Relaxed structures: F-43m BN(110) on Ia-3 Tm2O3(110)

8 cells of BN(110) on 1 of Tm2O3(110), with [1-1-2] along [1-1-1]; the film is strained by +1.5% and +1.5% in the plane and −0.1% along its normal. The learned potential PET-MAD placed the film on the substrate, for up to three pairs of terminations. DFT then relaxed up to 6 Å on each side of the interface, with the rest of the substrate held and the rest of the film rigid, and the same atoms of each slab alone.

The interface (88 B, 88 N, 60 O and 40 Tm atoms), relaxed in r2SCAN+rVV10:
276
Lattice="8.9741 0 0 -2.9914 8.4608 0 0 0 44.8" pbc="T T F"
O 5.024 0.738 6.547
Tm 1.668 5.014 6.548
O 5.285 7.803 6.519
O 3.837 5.029 6.576
O -0.47 5.385 6.724
Tm 4.261 2.841 6.755
Tm -1.702 7.145 6.799
O 1.955 2.964 6.859
O 6.354 3.212 6.935
Tm 7.169 1.152 6.971
Tm 4.294 6.427 8.179
O -0.754 8.384 8.23
O 1.958 6.209 8.328
O -0.494 2.21 8.496
Tm -1.48 4.199 8.463
Tm 1.469 8.436 8.533
O 6.466 6.216 8.594
Tm 1.652 2.002 8.83
O 3.959 2.175 8.823
O 6.672 0.063 8.854
Tm -1.324 7.247 10.237
O 6.459 3.179 10.296
O 4.008 5.509 10.271
O -0.474 5.143 10.372
Tm 7.643 1.317 10.453
Tm 1.699 5.575 10.479
O 0.826 0.785 10.637
O 2.008 3.395 10.562
O 0.832 7.704 10.614
Tm 4.305 3.314 10.702
O 3.833 8.456 12.048
Tm 7.281 4.37 12.127
O -2.28 6.58 12.133
O 3.703 1.794 12.284
Tm 1.496 2.115 12.37
Tm 4.487 6.346 12.37
O -0.712 2.437 12.454
O 2.28 6.111 12.606
Tm 1.693 8.321 12.612
O 5.141 4.235 12.691
Tm 7.676 0.918 13.959
O 2.149 3.448 14.037
O -0.842 5.008 14.045
O 0.981 0.831 14.121
Tm 4.289 2.893 14.201
Tm -1.694 7.123 14.201
O 0.457 7.547 14.281
O 5.526 1.061 14.366
Tm 1.298 5.428 14.444
O 5.002 7.221 14.358
O 5.271 4.143 15.712
O 7.993 2.071 15.797
Tm 1.298 2.255 15.791
O 2.535 6.487 15.948
Tm 4.487 0 16.033
Tm -1.496 4.23 16.033
O 3.448 1.974 16.118
Tm 4.685 6.206 16.275
O -2.01 6.39 16.269
O 0.712 4.318 16.354
Tm 4.685 3.033 17.623
O 0.981 1.24 17.709
O 0.456 7.4 17.7
O 5.526 0.913 17.785
Tm 7.676 1.337 17.865
Tm 1.694 5.568 17.865
O 5.002 7.63 17.945
O 6.825 3.453 18.021
O 3.833 5.012 18.03
Tm -1.693 7.543 18.107
O 0.833 4.222 19.358
Tm 4.288 0.148 19.459
O 3.719 2.347 19.48
O 6.698 6.028 19.616
Tm 1.5 2.115 19.666
Tm 4.502 6.339 19.693
O 2.298 6.677 19.768
O 8.248 1.868 19.946
Tm -1.292 4.085 19.91
O -0.857 8.453 19.984
Tm 1.745 5.16 21.279
O 5.146 0.82 21.403
O 4.036 5.034 21.415
O 5.154 7.667 21.443
Tm 4.266 2.882 21.6
O 2.043 3.005 21.623
O 6.406 3.35 21.6
Tm -1.672 7.136 21.561
O -0.44 5.317 21.672
Tm 7.274 1.202 21.84
O 2.362 0.012 22.768
O 2.175 6.368 22.957
O -0.44 2.401 23.068
Tm 4.336 6.485 23.102
Tm -1.454 4.214 23.194
Tm 1.452 8.289 23.23
Tm 1.601 1.844 23.34
O 6.538 6.285 23.733
O 6.66 0.131 23.794
O 3.748 2.275 23.776
B 4.233 2.003 25.147
B -1.82 6.197 25.159
B 4.201 8.358 25.164
N 4.104 0.43 25.335
N 8.646 0.497 25.271
N 5.65 2.6 25.27
N 2.594 4.695 25.317
N -0.372 6.803 25.256
N 4.087 6.762 25.324
N 1.108 2.619 25.371
N 7.123 4.642 25.36
B -0.212 1.913 25.529
B 2.778 6.133 25.538
B -0.192 8.219 25.531
B 5.809 3.993 25.562
B 1.319 4.063 25.58
N 1.895 0.44 26.52
N 6.384 0.447 26.489
B 6.395 2.003 26.494
N 3.402 2.555 26.503
N 7.879 2.553 26.548
B 3.422 4.101 26.516
N 0.387 4.688 26.543
N 4.887 4.665 26.528
B 0.388 6.259 26.5
B 4.907 6.256 26.511
N 1.882 6.789 26.532
N 6.368 6.788 26.477
B -2.594 8.354 26.483
B 1.926 8.377 26.525
B 1.952 2.016 26.553
B -1.08 4.128 26.556
N 4.155 0.432 27.829
N 8.638 0.427 27.821
B -0.33 1.999 27.846
B 4.158 2.019 27.8
N 1.168 2.544 27.838
N 5.649 2.546 27.822
B 5.655 4.123 27.848
N 2.662 4.659 27.833
N 7.144 4.662 27.835
B 2.665 6.245 27.844
B -1.843 6.258 27.791
N -0.343 6.779 27.818
N 4.151 6.776 27.823
B -0.325 8.356 27.843
B 4.148 8.368 27.793
B 1.176 4.13 27.86
N 1.906 0.433 29.09
N 6.393 0.433 29.09
B 1.906 2.019 29.09
B 6.393 2.019 29.09
N 3.402 2.548 29.09
N 7.889 2.548 29.09
B -1.085 4.135 29.09
B 3.402 4.135 29.09
N 0.41 4.663 29.09
N 4.897 4.663 29.09
B 0.41 6.25 29.09
B 4.897 6.25 29.09
N 1.906 6.779 29.09
N 6.393 6.779 29.09
B -2.581 8.365 29.09
B 1.906 8.365 29.09
N 4.149 0.433 30.365
N 8.637 0.433 30.365
B -0.338 2.019 30.365
B 4.149 2.019 30.365
N 1.158 2.548 30.365
N 5.645 2.548 30.365
B 1.158 4.135 30.365
B 5.645 4.135 30.365
N 2.654 4.663 30.365
N 7.141 4.663 30.365
B -1.833 6.25 30.365
B 2.654 6.25 30.365
N -0.338 6.779 30.365
N 4.149 6.779 30.365
B -0.338 8.365 30.365
B 4.149 8.365 30.365
N 1.906 0.433 31.64
N 6.393 0.433 31.64
B 1.906 2.019 31.64
B 6.393 2.019 31.64
N 3.402 2.548 31.64
N 7.889 2.548 31.64
B -1.085 4.135 31.64
B 3.402 4.135 31.64
N 0.41 4.663 31.64
N 4.897 4.663 31.64
B 0.41 6.25 31.64
B 4.897 6.25 31.64
N 1.906 6.779 31.64
N 6.393 6.779 31.64
B -2.581 8.365 31.64
B 1.906 8.365 31.64
N 4.149 0.433 32.915
N 8.637 0.433 32.915
B -0.338 2.019 32.915
B 4.149 2.019 32.915
N 1.158 2.548 32.915
N 5.645 2.548 32.915
B 1.158 4.135 32.915
B 5.645 4.135 32.915
N 2.654 4.663 32.915
N 7.141 4.663 32.915
B -1.833 6.25 32.915
B 2.654 6.25 32.915
N -0.338 6.779 32.915
N 4.149 6.779 32.915
B -0.338 8.365 32.915
B 4.149 8.365 32.915
N 1.906 0.433 34.189
N 6.393 0.433 34.189
B 1.906 2.019 34.189
B 6.393 2.019 34.189
N 3.402 2.548 34.189
N 7.889 2.548 34.189
B -1.085 4.135 34.189
B 3.402 4.135 34.189
N 0.41 4.663 34.189
N 4.897 4.663 34.189
B 0.41 6.25 34.189
B 4.897 6.25 34.189
N 1.906 6.779 34.189
N 6.393 6.779 34.189
B -2.581 8.365 34.189
B 1.906 8.365 34.189
B -0.333 2.017 35.437
B 4.154 2.017 35.437
B 1.163 4.132 35.437
B 5.649 4.132 35.437
B -1.829 6.247 35.437
B 2.658 6.247 35.437
B -0.333 8.363 35.437
B 4.154 8.363 35.437
N 4.15 0.432 35.453
N 8.637 0.432 35.453
N 1.159 2.548 35.453
N 5.646 2.548 35.453
N 2.655 4.663 35.453
N 7.142 4.663 35.453
N -0.337 6.778 35.453
N 4.15 6.778 35.453
N 1.886 0.448 36.765
N 6.373 0.448 36.765
B 1.91 2.017 36.779
B 6.397 2.017 36.779
N 3.381 2.563 36.765
N 7.868 2.563 36.765
B -1.081 4.133 36.779
B 3.406 4.133 36.779
N 0.39 4.679 36.765
N 4.877 4.679 36.765
B 0.415 6.248 36.779
B 4.902 6.248 36.779
N 1.886 6.794 36.765
N 6.373 6.794 36.765
B -2.577 8.363 36.779
B 1.91 8.363 36.779
B -0.179 1.909 37.767
B 4.308 1.909 37.767
B 1.317 4.024 37.767
B 5.804 4.024 37.767
B -1.675 6.139 37.767
B 2.812 6.139 37.767
B -0.179 8.254 37.767
B 4.308 8.254 37.767
N 4.094 0.474 37.979
N 8.581 0.474 37.979
N 1.103 2.59 37.979
N 5.59 2.59 37.979
N 2.598 4.705 37.979
N 7.085 4.705 37.979
N -0.393 6.82 37.979
N 4.094 6.82 37.979

The strained slab of F-43m BN(110) alone (88 B and 88 N atoms), relaxed in r2SCAN+rVV10:
176
Lattice="8.9741 0 0 -2.9914 8.4608 0 0 0 25.92" pbc="T T F"
N 4.091 0.488 6.616
N 8.577 0.486 6.622
N 1.099 2.608 6.624
N 5.588 2.6 6.617
N 2.6 4.721 6.617
N 7.083 4.717 6.621
N -0.395 6.834 6.619
N 4.091 6.832 6.62
B -0.185 1.925 6.82
B 4.3 1.927 6.821
B 1.312 4.047 6.819
B 5.797 4.039 6.821
B -1.68 6.156 6.824
B 2.803 6.159 6.819
B -0.187 8.273 6.82
B 4.298 8.271 6.82
N 1.89 0.462 7.834
N 6.373 0.46 7.836
B 1.913 2.031 7.815
B 6.403 2.028 7.809
N 3.385 2.575 7.838
N 7.873 2.575 7.833
B -1.077 4.144 7.813
B 3.409 4.144 7.81
N 0.393 4.691 7.835
N 4.88 4.691 7.833
B 0.418 6.261 7.811
B 4.902 6.26 7.815
N 1.888 6.809 7.833
N 6.374 6.804 7.837
B -2.572 8.373 7.812
B 1.91 8.377 7.811
N 4.154 0.447 9.15
N 8.639 0.446 9.147
N 5.652 2.56 9.145
N 2.658 4.676 9.148
N 7.144 4.674 9.149
N -0.333 6.792 9.148
B -0.33 2.032 9.158
B 4.159 2.03 9.161
N 1.162 2.563 9.151
B 1.165 4.146 9.159
B 5.652 4.145 9.157
B -1.825 6.258 9.16
B 2.658 6.261 9.156
N 4.15 6.791 9.152
B -0.33 8.377 9.158
B 4.155 8.374 9.159
N 1.906 0.448 10.412
N 6.393 0.448 10.412
B 1.906 2.034 10.412
B 6.393 2.034 10.412
N 3.401 2.563 10.412
N 7.888 2.563 10.412
B -1.086 4.15 10.412
B 3.401 4.15 10.412
N 0.41 4.678 10.412
N 4.897 4.678 10.412
B 0.41 6.265 10.412
B 4.897 6.265 10.412
N 1.906 6.794 10.412
N 6.393 6.794 10.412
B -2.581 8.38 10.412
B 1.906 8.38 10.412
N 4.149 0.448 11.687
N 8.636 0.448 11.687
B -0.338 2.034 11.687
B 4.149 2.034 11.687
N 1.158 2.563 11.687
N 5.645 2.563 11.687
B 1.158 4.15 11.687
B 5.645 4.15 11.687
N 2.654 4.678 11.687
N 7.141 4.678 11.687
B -1.834 6.265 11.687
B 2.654 6.265 11.687
N -0.338 6.794 11.687
N 4.149 6.794 11.687
B -0.338 8.38 11.687
B 4.149 8.38 11.687
N 1.906 0.448 12.962
N 6.393 0.448 12.962
B 1.906 2.034 12.962
B 6.393 2.034 12.962
N 3.401 2.563 12.962
N 7.888 2.563 12.962
B -1.086 4.15 12.962
B 3.401 4.15 12.962
N 0.41 4.678 12.962
N 4.897 4.678 12.962
B 0.41 6.265 12.962
B 4.897 6.265 12.962
N 1.906 6.794 12.962
N 6.393 6.794 12.962
B -2.581 8.38 12.962
B 1.906 8.38 12.962
N 4.149 0.448 14.237
N 8.636 0.448 14.237
B -0.338 2.034 14.237
B 4.149 2.034 14.237
N 1.158 2.563 14.237
N 5.645 2.563 14.237
B 1.158 4.15 14.237
B 5.645 4.15 14.237
N 2.654 4.678 14.237
N 7.141 4.678 14.237
B -1.834 6.265 14.237
B 2.654 6.265 14.237
N -0.338 6.794 14.237
N 4.149 6.794 14.237
B -0.338 8.38 14.237
B 4.149 8.38 14.237
N 1.906 0.448 15.511
N 6.393 0.448 15.511
B 1.906 2.034 15.511
B 6.393 2.034 15.511
N 3.401 2.563 15.511
N 7.888 2.563 15.511
B -1.086 4.15 15.511
B 3.401 4.15 15.511
N 0.41 4.678 15.511
N 4.897 4.678 15.511
B 0.41 6.265 15.511
B 4.897 6.265 15.511
N 1.906 6.794 15.511
N 6.393 6.794 15.511
B -2.581 8.38 15.511
B 1.906 8.38 15.511
N 4.15 0.447 16.775
N 8.637 0.447 16.775
B -0.333 2.032 16.759
B 4.154 2.032 16.759
N 1.159 2.563 16.775
N 5.646 2.563 16.775
B 1.162 4.147 16.759
B 5.649 4.147 16.759
N 2.654 4.678 16.775
N 7.142 4.678 16.775
B -1.829 6.263 16.759
B 2.658 6.263 16.759
N -0.337 6.793 16.775
N 4.15 6.793 16.775
B -0.334 8.378 16.759
B 4.154 8.378 16.759
N 1.885 0.463 18.087
N 6.372 0.463 18.087
B 1.91 2.032 18.101
B 6.397 2.032 18.101
N 3.381 2.579 18.087
N 7.868 2.579 18.087
B -1.081 4.148 18.101
B 3.406 4.148 18.101
N 0.39 4.694 18.087
N 4.877 4.694 18.087
B 0.414 6.263 18.101
B 4.901 6.263 18.101
N 1.885 6.809 18.087
N 6.372 6.809 18.087
B -2.577 8.378 18.101
B 1.91 8.378 18.101
B -0.179 1.923 19.089
B 4.308 1.923 19.089
B 1.316 4.039 19.089
B 5.803 4.039 19.089
B -1.675 6.154 19.089
B 2.812 6.154 19.089
B -0.179 8.269 19.089
B 4.308 8.269 19.089
N 4.093 0.489 19.301
N 8.581 0.489 19.301
N 1.102 2.605 19.301
N 5.589 2.605 19.301
N 2.598 4.72 19.301
N 7.085 4.72 19.301
N -0.393 6.835 19.301
N 4.093 6.835 19.301

The interface (88 B, 88 N, 60 O and 40 Tm atoms), relaxed in r2SCAN+rVV10:
276
Lattice="8.9741 0 0 -2.9914 8.4608 0 0 0 46.08" pbc="T T F"
O 3.781 2.333 7.132
O 0.817 4.177 7.079
Tm 4.268 0.216 7.243
O 6.545 5.836 7.279
O 2.389 6.799 7.301
Tm 1.495 2.155 7.428
Tm 4.523 6.399 7.487
O 8.277 1.856 7.645
Tm -1.257 4.062 7.638
O 2.242 0.004 7.699
Tm 1.675 5.228 8.814
O 5.128 0.747 9.128
O 3.954 5.115 9.096
O 5.145 7.646 9.091
Tm 4.297 2.916 9.216
Tm -1.66 7.125 9.161
O 1.999 2.999 9.379
O 6.458 3.315 9.385
O -0.471 5.265 9.367
Tm 7.327 1.216 9.498
O -0.73 8.374 10.809
O 1.982 6.26 10.878
Tm 4.284 6.454 10.918
O -0.456 2.254 11.083
Tm -1.48 4.241 11.147
O 6.456 6.208 11.218
Tm 1.493 8.455 11.159
Tm 1.702 2.003 11.377
O 3.986 2.202 11.363
O 6.715 0.06 11.478
Tm -1.298 7.263 12.811
O 6.439 3.17 12.888
O 3.972 5.47 12.897
O -0.457 5.144 12.973
Tm 7.676 1.337 13.053
O 2.01 3.399 13.133
Tm 1.694 5.568 13.053
O 0.842 0.782 13.218
O 0.842 7.684 13.209
Tm 4.289 3.313 13.295
Tm 7.281 4.37 14.643
O -2.28 6.58 14.649
O 3.833 8.456 14.564
O 3.703 1.794 14.8
Tm 1.496 2.115 14.885
Tm 4.487 6.346 14.885
O -0.712 2.437 14.97
O 2.28 6.111 15.121
Tm 1.693 8.321 15.127
O 5.141 4.235 15.206
Tm 7.676 0.918 16.474
O 0.981 0.831 16.637
O 2.149 3.448 16.552
O -0.842 5.008 16.56
Tm 4.289 2.893 16.717
Tm -1.694 7.123 16.717
O 0.457 7.547 16.797
O 5.526 1.061 16.881
O 5.002 7.221 16.873
Tm 1.298 5.428 16.959
O 5.271 4.143 18.227
O 7.993 2.071 18.312
Tm 1.298 2.255 18.306
Tm 4.487 0 18.549
Tm -1.496 4.23 18.549
O 2.535 6.487 18.464
O 3.448 1.974 18.633
Tm 4.685 6.206 18.791
O -2.01 6.39 18.785
O 0.712 4.318 18.87
Tm 4.684 3.044 20.124
O 0.439 7.383 20.181
O 5.535 0.925 20.272
O 0.999 1.29 20.279
Tm 7.683 1.371 20.362
Tm 1.681 5.556 20.397
O 5.031 7.655 20.41
O 3.804 5.013 20.474
O 6.832 3.463 20.608
Tm -1.703 7.553 20.59
Tm 4.262 0.15 21.903
O 3.613 2.352 21.89
O 0.852 4.256 22.088
O 6.777 5.957 22.082
Tm 4.496 6.31 22.158
Tm 1.509 2.115 22.297
O 2.292 6.71 22.256
O 8.278 1.923 22.421
O 2.141 0.008 22.544
Tm -1.269 4.044 22.665
O 3.937 4.918 23.588
O 5.16 0.873 23.656
O 5.243 7.611 23.71
Tm 1.844 5.189 23.836
Tm 7.184 0.912 23.942
Tm 4.42 2.902 23.928
Tm -1.716 7.096 23.885
O -0.58 5.351 24.43
O 2.173 3.081 24.482
O 6.598 3.124 24.479
B -0.265 4.899 25.836
B 2.587 2.803 25.914
B 7.16 2.875 25.884
N 2.547 1.254 26.023
N -0.396 3.392 25.976
N 1.159 5.559 26.015
N 5.556 5.574 26.011
N 2.569 7.649 26.034
N 7.036 1.273 26.076
N 4.063 3.431 26.055
N -1.961 7.666 26.062
B 4.278 4.883 26.225
B 5.722 0.628 26.274
B 1.258 0.658 26.276
B 1.287 6.991 26.276
B 5.7 6.989 26.269
B 3.344 0.749 27.23
N 4.822 1.294 27.245
B 0.334 2.899 27.191
B 4.856 2.881 27.237
N 1.829 3.401 27.212
N 6.331 3.413 27.208
B 1.874 4.956 27.238
B 6.383 4.968 27.213
N -1.131 5.513 27.204
B 7.84 0.761 27.265
N 0.337 1.296 27.251
N 3.361 5.513 27.252
B -1.114 7.048 27.255
B 3.373 7.075 27.261
N 0.351 7.624 27.252
N 4.826 7.637 27.268
N 2.602 1.274 28.543
N 7.089 1.283 28.548
B 2.593 2.866 28.511
B 7.093 2.885 28.508
N -0.393 3.399 28.532
N 4.101 3.386 28.543
B -0.386 4.971 28.51
N 1.117 5.502 28.539
N -1.875 7.615 28.547
B 1.116 0.748 28.565
B 5.605 0.746 28.569
B 4.121 4.962 28.566
N 5.603 5.511 28.551
B 1.118 7.073 28.572
B 5.61 7.081 28.575
N 2.604 7.617 28.551
B 3.35 0.751 29.808
B 7.837 0.751 29.808
N 0.359 1.279 29.808
N 4.846 1.279 29.808
B 0.359 2.866 29.808
B 4.846 2.866 29.808
N 1.854 3.395 29.808
N 6.341 3.395 29.808
B 1.854 4.981 29.808
B 6.341 4.981 29.808
N -1.137 5.51 29.808
N 3.35 5.51 29.808
B -1.137 7.096 29.808
B 3.35 7.096 29.808
N 0.359 7.625 29.808
N 4.846 7.625 29.808
B 1.107 0.751 31.082
B 5.594 0.751 31.082
N 2.602 1.279 31.082
N 7.089 1.279 31.082
B 2.602 2.866 31.082
B 7.089 2.866 31.082
N -0.389 3.395 31.082
N 4.098 3.395 31.082
B -0.389 4.981 31.082
B 4.098 4.981 31.082
N 1.107 5.51 31.082
N 5.594 5.51 31.082
B 1.107 7.096 31.082
B 5.594 7.096 31.082
N -1.885 7.625 31.082
N 2.602 7.625 31.082
B 3.35 0.751 32.357
B 7.837 0.751 32.357
N 0.359 1.279 32.357
N 4.846 1.279 32.357
B 0.359 2.866 32.357
B 4.846 2.866 32.357
N 1.854 3.395 32.357
N 6.341 3.395 32.357
B 1.854 4.981 32.357
B 6.341 4.981 32.357
N -1.137 5.51 32.357
N 3.35 5.51 32.357
B -1.137 7.096 32.357
B 3.35 7.096 32.357
N 0.359 7.625 32.357
N 4.846 7.625 32.357
B 1.107 0.751 33.632
B 5.594 0.751 33.632
N 2.602 1.279 33.632
N 7.089 1.279 33.632
B 2.602 2.866 33.632
B 7.089 2.866 33.632
N -0.389 3.395 33.632
N 4.098 3.395 33.632
B -0.389 4.981 33.632
B 4.098 4.981 33.632
N 1.107 5.51 33.632
N 5.594 5.51 33.632
B 1.107 7.096 33.632
B 5.594 7.096 33.632
N -1.885 7.625 33.632
N 2.602 7.625 33.632
B 3.35 0.751 34.907
B 7.837 0.751 34.907
N 0.359 1.279 34.907
N 4.846 1.279 34.907
B 0.359 2.866 34.907
B 4.846 2.866 34.907
N 1.854 3.395 34.907
N 6.341 3.395 34.907
B 1.854 4.981 34.907
B 6.341 4.981 34.907
N -1.137 5.51 34.907
N 3.35 5.51 34.907
B -1.137 7.096 34.907
B 3.35 7.096 34.907
N 0.359 7.625 34.907
N 4.846 7.625 34.907
B 1.111 0.748 36.154
B 5.598 0.748 36.154
N 2.603 1.279 36.17
N 7.09 1.279 36.17
B 2.607 2.863 36.154
B 7.094 2.863 36.154
N -0.388 3.394 36.17
N 4.099 3.394 36.17
B -0.385 4.979 36.154
B 4.102 4.979 36.154
N 1.108 5.509 36.17
N 5.595 5.509 36.17
B 1.111 7.094 36.154
B 5.598 7.094 36.154
N -1.884 7.624 36.17
N 2.603 7.624 36.17
B 3.354 0.749 37.496
B 7.842 0.749 37.496
N 0.338 1.295 37.482
N 4.825 1.295 37.482
B 0.363 2.864 37.496
B 4.85 2.864 37.496
N 1.834 3.41 37.482
N 6.321 3.41 37.482
B 1.859 4.979 37.496
B 6.346 4.979 37.496
N -1.157 5.525 37.482
N 3.33 5.525 37.482
B -1.133 7.094 37.496
B 3.354 7.094 37.496
N 0.338 7.64 37.482
N 4.825 7.64 37.482
B 1.265 0.64 38.484
B 5.752 0.64 38.484
B 2.761 2.755 38.484
B 7.248 2.755 38.484
B -0.231 4.87 38.484
B 4.256 4.87 38.484
B 1.265 6.985 38.484
B 5.752 6.985 38.484
N 2.547 1.321 38.697
N 7.034 1.321 38.697
N -0.445 3.436 38.697
N 4.042 3.436 38.697
N 1.051 5.551 38.697
N 5.538 5.551 38.697
N -1.94 7.667 38.697
N 2.547 7.667 38.697
